Relaxed surfaces of Co5Ir2Pd8 (P-1)

Miller indices refer to the conventional cell with roughly a = 6.1 Å, b = 6.1 Å, c = 5.9 Å, alpha = 95.9°, beta = 72.0°, gamma = 90.0°. A slab's termination, or an adsorbate's site, needn't be the most stable one. Unless it was free, the lattice is the bulk crystal's, which may come from another functional.

A (212) slab with H added as an adsorbate (Co20HIr8Pd32, net moment 60 μB), relaxed in r2SCAN with the first 30 atoms held:
61
Lattice="7.0544 0 0 -2.5998 13.3025 0 0 0 21.0238" pbc="T T F"
Pd 6.385 2.619 5.933
Pd 5.813 5.291 5.889
Pd 4.805 10.582 5.899
Pd 4.295 13.267 5.905
Pd 1.482 4.431 5.964
Pd 0.895 7.065 6.01
Pd 0.403 9.713 5.958
Co 2.329 11.454 6.046
Pd -0.049 12.409 5.988
Co 4.367 0.959 6.076
Ir 1.987 1.761 6.091
Co 3.857 3.423 6.106
Co 3.364 6.237 6.076
Ir 5.235 7.929 6.092
Co 2.868 8.79 6.065
Co 2.901 0.667 8.1
Co 2.387 3.169 8.126
Pd 4.29 4.984 8.119
Co 1.814 5.852 8.137
Pd 3.261 10.286 8.111
Pd 2.696 12.951 8.063
Pd 0.403 1.443 8.24
Ir 4.804 2.344 8.163
Pd -0.09 4.115 8.197
Pd 3.716 7.618 8.217
Co 1.243 8.61 8.22
Ir -1.149 9.408 8.195
Co 0.763 11.066 8.201
Pd -1.6 12.106 8.188
Pd -0.6 6.763 8.256
Pd 3.249 2.004 10.326
Pd 2.758 4.675 10.278
Pd 2.166 7.319 10.343
Co -0.197 8.351 10.32
Ir 1.72 10.015 10.332
Co -0.678 10.805 10.304
Pd 3.909 11.798 10.322
Pd 1.165 12.656 10.265
Co 1.344 0.28 10.381
Pd 5.918 1.128 10.4
Co 0.775 2.941 10.394
Ir 5.414 3.772 10.358
Co 0.262 5.454 10.422
Pd 4.359 9.13 10.412
Pd 4.919 6.465 10.456
Co 6.36 2.686 12.412
Ir 1.178 4.351 12.43
Co 5.852 5.152 12.445
Pd 0.619 6.998 12.544
Co 5.302 7.945 12.468
Co 4.776 10.607 12.47
Ir 2.357 11.527 12.459
Pd -0.339 12.35 12.5
Co 4.252 13.21 12.458
Pd 4.392 0.83 12.632
Pd 1.682 1.689 12.566
Pd 3.832 3.496 12.588
Pd 3.324 6.141 12.616
Pd 2.815 8.794 12.644
Pd 0.163 9.693 12.561
H 2.977 10.459 13.572

A (212) slab with H added as an adsorbate (Co20HIr8Pd32, net moment 60 μB), relaxed in r2SCAN with the first 30 atoms held:
61
Lattice="7.0544 0 0 -2.5998 13.3025 0 0 0 21.0238" pbc="T T F"
Pd 6.385 2.619 5.933
Pd 5.813 5.291 5.889
Pd 4.805 10.582 5.899
Pd 4.295 13.267 5.905
Pd 1.482 4.431 5.964
Pd 0.895 7.065 6.01
Pd 0.403 9.713 5.958
Co 2.329 11.454 6.046
Pd -0.049 12.409 5.988
Co 4.367 0.959 6.076
Ir 1.987 1.761 6.091
Co 3.857 3.423 6.106
Co 3.364 6.237 6.076
Ir 5.235 7.929 6.092
Co 2.868 8.79 6.065
Co 2.901 0.667 8.1
Co 2.387 3.169 8.126
Pd 4.29 4.984 8.119
Co 1.814 5.852 8.137
Pd 3.261 10.286 8.111
Pd 2.696 12.951 8.063
Pd 0.403 1.443 8.24
Ir 4.804 2.344 8.163
Pd -0.09 4.115 8.197
Pd 3.716 7.618 8.217
Co 1.243 8.61 8.22
Ir -1.149 9.408 8.195
Co 0.763 11.066 8.201
Pd -1.6 12.106 8.188
Pd -0.6 6.763 8.256
Pd 3.239 1.998 10.328
Pd 2.754 4.673 10.28
Pd 2.159 7.319 10.339
Co -0.209 8.356 10.329
Ir 1.713 10.016 10.329
Co -0.683 10.812 10.305
Pd 3.894 11.793 10.297
Pd 1.164 12.659 10.267
Co 1.329 0.257 10.405
Pd 5.915 1.131 10.401
Co 0.768 2.944 10.399
Ir 5.407 3.774 10.362
Co 0.258 5.455 10.421
Pd 4.352 9.138 10.417
Pd 4.913 6.469 10.454
Co 6.354 2.703 12.416
Ir 1.172 4.358 12.431
Co 5.846 5.163 12.446
Co 4.247 13.176 12.43
Pd 0.615 7.008 12.539
Co 5.29 7.958 12.467
Co 4.743 10.641 12.476
Ir 2.351 11.512 12.476
Pd -0.333 12.36 12.512
Pd 4.398 0.842 12.642
Pd 1.67 1.692 12.569
Pd 3.825 3.501 12.588
Pd 3.321 6.153 12.616
Pd 2.815 8.834 12.624
Pd 0.153 9.702 12.566
H 2.179 11.229 14.029

A (212) slab with H added as an adsorbate (Co20HIr8Pd32, net moment 60.1 μB), relaxed in r2SCAN with the first 30 atoms held:
61
Lattice="7.0544 0 0 -2.5998 13.3025 0 0 0 21.0238" pbc="T T F"
Pd 6.385 2.619 5.933
Pd 5.813 5.291 5.889
Pd 4.805 10.582 5.899
Pd 4.295 13.267 5.905
Pd 1.482 4.431 5.964
Pd 0.895 7.065 6.01
Pd 0.403 9.713 5.958
Co 2.329 11.454 6.046
Pd -0.049 12.409 5.988
Co 4.367 0.959 6.076
Ir 1.987 1.761 6.091
Co 3.857 3.423 6.106
Co 3.364 6.237 6.076
Ir 5.235 7.929 6.092
Co 2.868 8.79 6.065
Co 2.901 0.667 8.1
Co 2.387 3.169 8.126
Pd 4.29 4.984 8.119
Co 1.814 5.852 8.137
Pd 3.261 10.286 8.111
Pd 2.696 12.951 8.063
Pd 0.403 1.443 8.24
Ir 4.804 2.344 8.163
Pd -0.09 4.115 8.197
Pd 3.716 7.618 8.217
Co 1.243 8.61 8.22
Ir -1.149 9.408 8.195
Co 0.763 11.066 8.201
Pd -1.6 12.106 8.188
Pd -0.6 6.763 8.256
Pd 3.254 2.006 10.326
Pd 2.761 4.678 10.282
Pd 2.164 7.317 10.337
Co -0.2 8.354 10.322
Ir 1.712 10.013 10.322
Co -0.679 10.812 10.301
Pd 3.899 11.803 10.326
Pd 1.165 12.661 10.26
Co 1.35 0.271 10.384
Pd 5.929 1.135 10.407
Co 0.778 2.95 10.395
Ir 5.415 3.776 10.36
Co 0.262 5.456 10.422
Pd 4.36 9.139 10.415
Pd 4.918 6.471 10.458
Co 6.369 2.698 12.415
Ir 1.181 4.364 12.43
Co 5.856 5.163 12.446
Pd 0.619 7.013 12.542
Co 5.297 7.965 12.474
Co 4.785 10.619 12.481
Ir 2.367 11.497 12.456
Pd -0.299 12.365 12.503
Co 4.273 13.219 12.473
Pd 4.402 0.854 12.64
Pd 1.692 1.699 12.562
Pd 3.835 3.509 12.588
Pd 3.327 6.157 12.622
Pd 2.815 8.829 12.621
Pd 0.173 9.709 12.555
H 3.615 11.794 13.549

A (212) slab with OH added as an adsorbate (Co20HIr8OPd32, net moment 60.4 μB), relaxed in r2SCAN with the first 30 atoms held:
62
Lattice="7.0544 0 0 -2.5998 13.3025 0 0 0 21.0238" pbc="T T F"
Pd 6.385 2.619 5.933
Pd 5.813 5.291 5.889
Pd 4.805 10.582 5.899
Pd 4.295 13.267 5.905
Pd 1.482 4.431 5.964
Pd 0.895 7.065 6.01
Pd 0.403 9.713 5.958
Co 2.329 11.454 6.046
Pd -0.049 12.409 5.988
Co 4.367 0.959 6.076
Ir 1.987 1.761 6.091
Co 3.857 3.423 6.106
Co 3.364 6.237 6.076
Ir 5.235 7.929 6.092
Co 2.868 8.79 6.065
Co 2.901 0.667 8.1
Co 2.387 3.169 8.126
Pd 4.29 4.984 8.119
Co 1.814 5.852 8.137
Pd 3.261 10.286 8.111
Pd 2.696 12.951 8.063
Pd 0.403 1.443 8.24
Ir 4.804 2.344 8.163
Pd -0.09 4.115 8.197
Pd 3.716 7.618 8.217
Co 1.243 8.61 8.22
Ir -1.149 9.408 8.195
Co 0.763 11.066 8.201
Pd -1.6 12.106 8.188
Pd -0.6 6.763 8.256
Pd 1.155 12.662 10.245
Pd 3.244 2.003 10.326
Pd 2.752 4.671 10.281
Pd 2.169 7.315 10.327
Co -0.2 8.343 10.291
Ir 1.705 10.008 10.342
Co -0.685 10.812 10.273
Pd 3.915 11.785 10.336
Co 1.336 0.281 10.373
Pd 5.914 1.129 10.404
Co 0.763 2.941 10.392
Ir 5.407 3.776 10.359
Co 0.253 5.45 10.416
Pd 4.916 6.483 10.477
Pd 4.379 9.135 10.473
Co 6.34 2.701 12.418
Ir 1.156 4.344 12.43
Co 5.837 5.158 12.449
Ir 2.331 11.51 12.415
Pd 0.626 6.991 12.519
Pd 0.194 9.73 12.517
Pd -0.347 12.385 12.477
Co 4.226 13.197 12.464
Pd 4.385 0.835 12.638
Pd 1.662 1.697 12.562
Pd 3.817 3.491 12.588
Pd 3.284 6.129 12.616
Co 5.268 7.814 12.617
Pd 2.765 8.83 12.605
Co 4.695 10.749 12.604
O -1.616 9.362 13.823
H -1.539 9.367 14.783
